Relaxed structures: P4/mmm NbRu(101) on I4/mmm Ca4Bi2O(001)

3 cells of NbRu(101) on 2 of Ca4Bi2O(001), with [10-1] along [010]; the film is strained by +3.6% and +3.6% in the plane and −4.6% along its normal. The learned potential PET-MAD placed the film on the substrate, for up to three pairs of terminations. DFT then relaxed up to 6 Å on each side of the interface, with the rest of the substrate held and the rest of the film rigid, and the same atoms of each slab alone.

The interface (12 Bi, 24 Ca, 18 Nb, 6 O and 18 Ru atoms), relaxed in r2SCAN+rVV10:
78
Lattice="4.7218 0 0 0 9.4436 0 0 0 50.4" pbc="T T F"
Ca 4.719 0 7.657
Ca 4.719 4.722 7.657
Bi 2.355 2.361 7.801
Bi 2.355 7.083 7.801
O 4.721 4.72 10.119
O 4.721 9.442 10.119
Ca 2.358 -0.001 10.182
Ca 0 2.36 10.184
Ca 2.358 4.721 10.182
Ca 0 7.082 10.184
Bi 2.361 2.361 12.502
Bi 2.361 7.083 12.502
Ca 0 0 12.873
Ca 0 4.722 12.873
Ca 2.361 2.361 15.731
Ca 2.361 7.083 15.731
Bi 0 0 16.102
Bi 0 4.722 16.102
Ca 2.361 0 18.418
Ca 0 2.361 18.418
O 2.361 2.361 18.418
Ca 2.361 4.722 18.418
Ca 0 7.083 18.418
O 2.361 7.083 18.418
Bi 0 0 20.735
Bi 0 4.722 20.735
Ca 2.361 2.361 21.106
Ca 2.361 7.083 21.106
Ca 0 0 23.964
Ca 0 4.722 23.964
Bi 2.361 2.361 24.335
Bi 2.361 7.083 24.335
O 0 0.017 26.536
O 0 4.705 26.535
Ca 2.36 0.018 26.614
Ca 0 2.361 26.635
Ca 2.36 4.704 26.614
Ca 4.72 7.083 26.583
Bi 2.357 7.083 28.84
Bi 2.366 2.361 29.085
Ca 4.721 4.794 29.366
Ca 4.721 9.372 29.366
Nb 2.323 7.084 31.808
Nb 2.345 0.83 31.905
Nb 2.345 3.895 31.905
Ru 0.073 2.363 32.138
Ru 4.688 5.481 32.166
Ru 4.688 8.688 32.167
Nb 4.669 0.797 34.138
Ru 2.308 2.363 34.125
Nb 4.669 3.928 34.138
Ru 2.304 5.526 34.106
Nb 4.68 7.085 34.14
Ru 2.304 8.644 34.106
Ru 4.69 2.363 36.223
Ru 4.688 5.507 36.213
Ru 4.688 8.662 36.213
Nb 2.357 0.78 36.389
Nb 2.357 3.946 36.389
Nb 2.36 7.085 36.389
Nb 0.568 0.791 38.463
Ru 2.929 2.365 38.463
Nb 0.568 3.939 38.463
Ru 2.929 5.513 38.463
Nb 0.568 7.087 38.463
Ru 2.929 8.661 38.463
Nb 2.994 0.793 40.658
Ru 0.652 2.366 40.678
Nb 2.994 3.941 40.658
Ru 0.652 5.514 40.678
Nb 2.994 7.089 40.658
Ru 0.652 8.662 40.678
Ru 3.027 2.368 42.642
Ru 3.027 5.515 42.642
Ru 3.027 8.663 42.642
Nb 0.63 0.799 42.813
Nb 0.63 3.947 42.813
Nb 0.63 7.095 42.813

The strained slab of P4/mmm NbRu(101) alone (18 Nb and 18 Ru atoms), relaxed in r2SCAN+rVV10:
36
Lattice="4.7218 0 0 0 9.4436 0 0 0 24" pbc="T T F"
Nb 1.739 0.792 6.562
Nb 1.738 3.939 6.562
Nb 1.739 7.088 6.562
Ru 4.014 2.366 6.734
Ru 4.013 5.514 6.734
Ru 4.015 8.662 6.734
Ru 1.648 2.366 8.601
Ru 1.647 5.514 8.6
Ru 1.648 8.662 8.601
Nb 4.111 0.793 8.751
Nb 4.111 3.941 8.75
Nb 4.111 7.088 8.751
Nb 2.31 0.792 10.822
Nb 2.31 3.94 10.822
Nb 2.31 7.088 10.822
Ru 0.002 2.366 11.046
Ru 0.002 5.514 11.046
Ru 0.002 8.662 11.046
Nb 0.042 0.792 13.078
Ru 2.402 2.366 13.078
Nb 0.042 3.94 13.078
Ru 2.402 5.514 13.078
Nb 0.042 7.088 13.078
Ru 2.402 8.662 13.078
Nb 2.468 0.795 15.274
Ru 0.125 2.368 15.294
Nb 2.468 3.943 15.274
Ru 0.125 5.516 15.294
Nb 2.468 7.091 15.274
Ru 0.125 8.664 15.294
Ru 2.501 2.369 17.258
Ru 2.501 5.517 17.258
Ru 2.501 8.665 17.258
Nb 0.103 0.8 17.429
Nb 0.103 3.948 17.429
Nb 0.103 7.096 17.429
